Relaxed surfaces of Rb3InBi2 (Ibam)

Miller indices refer to the conventional cell with roughly a = 9.2 Å, b = 16.0 Å, c = 7.9 Å. A slab's termination, or an adsorbate's site, needn't be the most stable one. Unless it was free, the lattice is the bulk crystal's, which may come from another functional.

A (010) slab (8 Bi, 4 In and 12 Rb atoms), relaxed in r2SCAN+rVV10:
24
Lattice="7.6871 0 0 0 8.7811 0 0 0 29.3293" pbc="T T F"
Rb 3.844 1.751 7.978
Rb 0 7.03 7.978
Bi 0 1.687 9.086
Bi 3.844 7.094 9.086
In 1.922 0 10.679
In 5.765 0 10.679
Rb 1.922 4.391 10.725
Rb 5.765 4.391 10.725
Bi 3.844 1.677 12.263
Bi 0 7.104 12.263
Rb 0 1.786 13.434
Rb 3.844 6.995 13.434
Rb 3.844 2.605 15.895
Rb 0 6.176 15.895
Bi 0 2.714 17.067
Bi 3.844 6.067 17.067
Rb 1.922 0 18.604
Rb 5.765 0 18.604
In 1.922 4.391 18.651
In 5.765 4.391 18.651
Bi 3.844 2.704 20.243
Bi 0 6.077 20.243
Rb 0 2.64 21.351
Rb 3.844 6.141 21.351

A (121) slab (12 Bi, 6 In and 18 Rb atoms), relaxed in r2SCAN+rVV10:
36
Lattice="9.8638 0 0 0.9132 11.6346 0 0 0 30.393" pbc="T T F"
Rb 4.776 1.073 8.185
Rb 1.464 9.493 9.004
Rb 7.74 3.953 9.112
In 7.588 9.48 9.912
Bi 8.023 0.443 10.16
Bi 9.027 7.094 10.386
Bi 4.797 10.111 10.461
Bi 4.271 3.411 10.977
Rb 5.596 6.656 11.417
In 5.445 0.801 11.685
Rb 1.596 1.178 12.077
Rb 1.849 6.246 12.673
Rb 8.704 9.717 13.307
Rb 7.809 3.547 13.383
In 4.11 3.489 13.983
Rb 4.576 9.32 14.035
Bi 5.48 0.88 14.63
Bi 1.406 3.667 15.237
Bi 5.427 5.954 15.156
Bi 1.353 8.742 15.763
Rb 2.257 0.302 16.358
In 2.723 6.133 16.41
Rb 8.888 6.074 17.01
Rb 8.906 11.54 17.086
Rb 4.983 3.376 17.72
Rb 5.237 8.444 18.316
In 1.388 8.821 18.708
Rb 1.237 2.966 18.976
Bi 2.562 6.211 19.416
Bi 2.949 11.145 19.932
Bi 7.669 2.528 20.007
Bi 8.674 9.178 20.233
In 9.109 0.142 20.481
Rb 8.957 5.668 21.281
Rb 5.369 0.129 21.389
Rb 2.057 8.549 22.208

A (141) slab (16 Bi, 8 In and 24 Rb atoms), relaxed in r2SCAN+rVV10 with the first 24 atoms held:
48
Lattice="11.6704 0 0 4.2915 14.0378 0 0 0 31.5856" pbc="T T F"
Rb 2.038 0.931 13.335
In 7.873 0.931 13.335
Bi 12.16 11.971 13.478
Rb 13.024 5.08 13.806
Bi 7.105 11.409 13.865
Rb 7.785 4.65 14.101
Rb 9.72 8.866 14.208
Bi 10.4 2.107 14.444
Rb 4.482 8.436 14.503
Bi 5.345 1.544 14.831
In 9.633 12.585 14.974
Rb 15.468 12.585 14.974
In 7.101 10.202 16.612
Rb 12.936 10.202 16.612
Bi 7.097 7.205 16.755
Rb 7.961 0.314 17.082
Bi 2.042 6.642 17.142
Rb 7.013 13.921 17.378
Rb 4.657 4.1 17.484
Bi 9.629 11.379 17.721
Rb 11.089 3.669 17.78
Bi 4.574 10.816 18.108
In 4.569 7.819 18.25
Rb 10.405 7.819 18.25
Rb 10.208 3.706 8.154
Rb 7.056 6.16 9.913
Bi 1.253 2.435 10.106
In 13.208 5.324 10.365
Bi 7.903 2.137 10.585
Rb 12.647 9.122 10.955
Rb 14.757 13.613 10.971
Bi 10.484 6.177 11.171
Bi 3.751 6.852 11.243
Rb 9.499 13.255 11.312
Rb 4.611 3.291 11.466
In 10.456 3.217 11.68
In 1.986 5.532 19.905
Rb 7.831 5.459 20.119
Bi 8.691 1.898 20.343
Rb 7.235 9.533 20.274
Bi 1.958 2.573 20.415
Rb 13.647 9.174 20.615
Rb 15.757 13.665 20.631
Bi 4.539 6.613 21.001
In 10.905 3.426 21.221
Bi 11.189 6.315 21.48
Rb 5.386 2.59 21.673
Rb 2.235 5.044 23.432

A (110) slab (8 Bi, 4 In and 12 Rb atoms), relaxed in r2SCAN+rVV10:
24
Lattice="7.6871 0 0 3.8436 9.0841 0 0 0 31.2747" pbc="T T F"
Rb 5.465 8.366 8.357
Rb 3.935 2.994 8.899
Bi 7.676 2.315 9.503
Bi 7.706 8.885 11.079
In 1.891 1.948 11.771
In 5.794 1.986 11.81
Rb 7.697 5.202 11.801
Rb 3.658 7.834 11.808
Bi 3.841 4.192 12.375
Bi 7.687 1.565 14.086
Rb 3.821 0.535 14.65
Rb 1.956 4.238 15.644
Rb 5.731 4.25 15.63
Rb 3.866 7.953 16.625
Bi 7.688 6.923 17.189
Bi 3.846 4.296 18.9
Rb 4.029 0.654 19.466
Rb 7.677 3.286 19.474
In 5.796 6.541 19.504
In 9.58 6.502 19.464
Bi 3.825 8.687 20.196
Bi 7.698 6.173 21.771
Rb 3.752 5.494 22.376
Rb 2.223 0.122 22.918
